Relaxed surfaces of AlFe13 (P4/mmm)

Miller indices refer to the conventional cell with roughly a = 2.9 Å, c = 19.4 Å. A slab's termination, or an adsorbate's site, needn't be the most stable one. Unless it was free, the lattice is the bulk crystal's, which may come from another functional.

A (001) slab with Fe2 beyond the crystal's formula (Al2Fe28, net moment 73.6 μB), relaxed in r2SCAN:
30
Lattice="4.137 0 0 0 4.137 0 0 0 33.5586" pbc="T T F"
Fe 0 0 7.145
Al 2.068 2.068 7.087
Fe 2.068 0 8.437
Fe 0 2.068 8.437
Fe 0 0 9.828
Fe 2.068 2.068 9.835
Fe 2.068 0 11.218
Fe 0 2.068 11.218
Fe 0 0 12.604
Fe 2.068 2.068 12.619
Fe 2.068 0 13.998
Fe 0 2.068 13.998
Fe 0 0 15.393
Fe 2.068 2.068 15.39
Fe 2.068 0 16.779
Fe 0 2.068 16.779
Fe 0 0 18.166
Fe 2.068 2.068 18.169
Fe 2.068 0 19.561
Fe 0 2.068 19.561
Fe 2.068 2.068 20.94
Fe 0 0 20.955
Fe 2.068 0 22.341
Fe 0 2.068 22.341
Fe 0 0 23.73
Fe 2.068 2.068 23.724
Fe 2.068 0 25.121
Fe 0 2.068 25.121
Fe 0 0 26.414
Al 2.068 2.068 26.472

A (001) slab with AlFe11 beyond the crystal's formula (Al4Fe50, net moment 130.7 μB), relaxed in r2SCAN:
54
Lattice="4.137 0 0 0 4.137 0 0 0 50.0753" pbc="T T F"
Al 2.068 0 7.031
Fe 0 2.068 7.091
Fe 0 0 8.382
Fe 2.068 2.068 8.382
Fe 2.068 0 9.781
Fe 0 2.068 9.775
Fe 0 0 11.163
Fe 2.068 2.068 11.163
Fe 0 2.068 12.547
Fe 2.068 0 12.566
Fe 0 0 13.943
Fe 2.068 2.068 13.943
Fe 2.068 0 15.332
Fe 0 2.068 15.339
Fe 0 0 16.721
Fe 2.068 2.068 16.721
Fe 2.068 0 18.114
Fe 0 2.068 18.118
Fe 0 0 19.504
Fe 2.068 2.068 19.504
Fe 2.068 0 20.887
Fe 0 2.068 20.884
Fe 0 0 22.292
Fe 2.068 2.068 22.292
Fe 2.068 0 23.588
Fe 0 2.068 23.588
Al 0 0 25.038
Al 2.068 2.068 25.038
Fe 2.068 0 26.487
Fe 0 2.068 26.487
Fe 0 0 27.783
Fe 2.068 2.068 27.783
Fe 2.068 0 29.188
Fe 0 2.068 29.192
Fe 0 0 30.571
Fe 2.068 2.068 30.571
Fe 2.068 0 31.961
Fe 0 2.068 31.958
Fe 0 0 33.354
Fe 2.068 2.068 33.354
Fe 2.068 0 34.743
Fe 0 2.068 34.736
Fe 0 0 36.133
Fe 2.068 2.068 36.133
Fe 2.068 0 37.509
Fe 0 2.068 37.528
Fe 0 0 38.912
Fe 2.068 2.068 38.912
Fe 2.068 0 40.294
Fe 0 2.068 40.301
Fe 0 0 41.693
Fe 2.068 2.068 41.693
Al 2.068 0 43.044
Fe 0 2.068 42.985

A (001) slab with Al beyond the crystal's formula (Al2Fe13, net moment 33.5 μB), relaxed in r2SCAN:
15
Lattice="2.9253 0 0 0 2.9253 0 0 0 33.5586" pbc="T T F"
Al 0 0 7.122
Fe 1.463 1.463 8.463
Fe 0 0 9.809
Fe 1.463 1.463 11.222
Fe 0 0 12.607
Fe 1.463 1.463 13.996
Fe 0 0 15.391
Fe 1.463 1.463 16.779
Fe 0 0 18.168
Fe 1.463 1.463 19.563
Fe 0 0 20.952
Fe 1.463 1.463 22.337
Fe 0 0 23.75
Fe 1.463 1.463 25.095
Al 0 0 26.436

A (001) slab with AlFe7 beyond the crystal's formula (Al4Fe46, net moment 120.1 μB), relaxed in r2SCAN:
50
Lattice="4.137 0 0 0 4.137 0 0 0 47.4828" pbc="T T F"
Al 0 0 7.106
Fe 2.068 2.068 7.165
Fe 2.068 0 8.458
Fe 0 2.068 8.458
Fe 2.068 2.068 9.85
Fe 0 0 9.857
Fe 2.068 0 11.239
Fe 0 2.068 11.239
Fe 0 0 12.644
Fe 2.068 2.068 12.625
Fe 2.068 0 14.021
Fe 0 2.068 14.021
Fe 0 0 15.411
Fe 2.068 2.068 15.419
Fe 2.068 0 16.807
Fe 0 2.068 16.807
Fe 0 0 18.196
Fe 2.068 2.068 18.2
Fe 2.068 0 19.581
Fe 0 2.068 19.581
Fe 0 0 20.993
Fe 2.068 2.068 20.99
Fe 2.068 0 22.288
Fe 0 2.068 22.288
Al 0 0 23.741
Al 2.068 2.068 23.741
Fe 2.068 0 25.194
Fe 0 2.068 25.194
Fe 0 0 26.49
Fe 2.068 2.068 26.493
Fe 2.068 0 27.901
Fe 0 2.068 27.901
Fe 0 0 29.287
Fe 2.068 2.068 29.283
Fe 2.068 0 30.676
Fe 0 2.068 30.676
Fe 0 0 32.072
Fe 2.068 2.068 32.064
Fe 2.068 0 33.462
Fe 0 2.068 33.462
Fe 0 0 34.839
Fe 2.068 2.068 34.858
Fe 2.068 0 36.244
Fe 0 2.068 36.244
Fe 0 0 37.625
Fe 2.068 2.068 37.633
Fe 2.068 0 39.025
Fe 0 2.068 39.025
Fe 2.068 2.068 40.318
Al 0 0 40.377

A (001) slab with AlFe3 beyond the crystal's formula (Al4Fe42, net moment 109.7 μB), relaxed in r2SCAN:
46
Lattice="4.137 0 0 0 4.137 0 0 0 44.6633" pbc="T T F"
Al 2.068 0 7.081
Fe 0 2.068 7.14
Fe 0 0 8.434
Fe 2.068 2.068 8.434
Fe 2.068 0 9.834
Fe 0 2.068 9.826
Fe 0 0 11.217
Fe 2.068 2.068 11.217
Fe 2.068 0 12.621
Fe 0 2.068 12.603
Fe 0 0 13.999
Fe 2.068 2.068 13.999
Fe 2.068 0 15.395
Fe 0 2.068 15.402
Fe 0 0 16.786
Fe 2.068 2.068 16.786
Fe 2.068 0 18.169
Fe 0 2.068 18.172
Fe 0 0 19.581
Fe 2.068 2.068 19.581
Fe 2.068 0 20.88
Fe 0 2.068 20.877
Al 0 0 22.332
Al 2.068 2.068 22.332
Fe 2.068 0 23.783
Fe 0 2.068 23.786
Fe 0 0 25.082
Fe 2.068 2.068 25.082
Fe 2.068 0 26.494
Fe 0 2.068 26.492
Fe 0 0 27.877
Fe 2.068 2.068 27.877
Fe 2.068 0 29.268
Fe 0 2.068 29.261
Fe 0 0 30.664
Fe 2.068 2.068 30.664
Fe 2.068 0 32.042
Fe 0 2.068 32.06
Fe 0 0 33.446
Fe 2.068 2.068 33.446
Fe 2.068 0 34.83
Fe 0 2.068 34.837
Fe 0 0 36.229
Fe 2.068 2.068 36.229
Fe 0 2.068 37.523
Al 2.068 0 37.583

A (001) slab with Al2Fe12 beyond the crystal's formula (Al4Fe38, net moment 98.7 μB), relaxed in r2SCAN:
42
Lattice="4.137 0 0 0 4.137 0 0 0 41.9015" pbc="T T F"
Al 0 0 7.104
Fe 2.068 2.068 7.161
Fe 2.068 0 8.454
Fe 0 2.068 8.454
Fe 2.068 2.068 9.846
Fe 0 0 9.853
Fe 2.068 0 11.235
Fe 0 2.068 11.235
Fe 0 0 12.637
Fe 2.068 2.068 12.62
Fe 2.068 0 14.019
Fe 0 2.068 14.019
Fe 0 0 15.409
Fe 2.068 2.068 15.415
Fe 2.068 0 16.79
Fe 0 2.068 16.79
Fe 0 0 18.199
Fe 2.068 2.068 18.202
Fe 2.068 0 19.497
Fe 0 2.068 19.497
Al 0 0 20.951
Al 2.068 2.068 20.951
Fe 2.068 0 22.404
Fe 0 2.068 22.404
Fe 0 0 23.702
Fe 2.068 2.068 23.699
Fe 2.068 0 25.112
Fe 0 2.068 25.112
Fe 0 0 26.493
Fe 2.068 2.068 26.487
Fe 2.068 0 27.882
Fe 0 2.068 27.882
Fe 0 0 29.265
Fe 2.068 2.068 29.282
Fe 2.068 0 30.667
Fe 0 2.068 30.667
Fe 0 0 32.049
Fe 2.068 2.068 32.056
Fe 2.068 0 33.448
Fe 0 2.068 33.448
Fe 2.068 2.068 34.74
Al 0 0 34.798

A (001) slab with Al2Fe11 beyond the crystal's formula (Al3Fe24, net moment 62 μB), relaxed in r2SCAN:
27
Lattice="2.9253 0 0 0 2.9253 0 0 0 50.0753" pbc="T T F"
Al 1.463 1.463 7.063
Fe 0 0 8.405
Fe 1.463 1.463 9.75
Fe 0 0 11.165
Fe 1.463 1.463 12.551
Fe 0 0 13.938
Fe 1.463 1.463 15.333
Fe 0 0 16.72
Fe 1.463 1.463 18.114
Fe 0 0 19.503
Fe 1.463 1.463 20.884
Fe 0 0 22.291
Fe 1.463 1.463 23.588
Al 0 0 25.038
Fe 1.463 1.463 26.487
Fe 0 0 27.784
Fe 1.463 1.463 29.191
Fe 0 0 30.573
Fe 1.463 1.463 31.961
Fe 0 0 33.355
Fe 1.463 1.463 34.743
Fe 0 0 36.137
Fe 1.463 1.463 37.525
Fe 0 0 38.91
Fe 1.463 1.463 40.325
Fe 0 0 41.671
Al 1.463 1.463 43.013

A (001) slab with Al2Fe9 beyond the crystal's formula (Al3Fe22, net moment 56.7 μB), relaxed in r2SCAN:
25
Lattice="2.9253 0 0 0 2.9253 0 0 0 47.4828" pbc="T T F"
Al 0 0 7.161
Fe 1.463 1.463 8.5
Fe 0 0 9.845
Fe 1.463 1.463 11.259
Fe 0 0 12.645
Fe 1.463 1.463 14.033
Fe 0 0 15.426
Fe 1.463 1.463 16.818
Fe 0 0 18.206
Fe 1.463 1.463 19.587
Fe 0 0 20.995
Fe 1.463 1.463 22.29
Al 0 0 23.741
Fe 1.463 1.463 25.193
Fe 0 0 26.488
Fe 1.463 1.463 27.896
Fe 0 0 29.276
Fe 1.463 1.463 30.665
Fe 0 0 32.057
Fe 1.463 1.463 33.45
Fe 0 0 34.838
Fe 1.463 1.463 36.224
Fe 0 0 37.637
Fe 1.463 1.463 38.983
Al 0 0 40.322
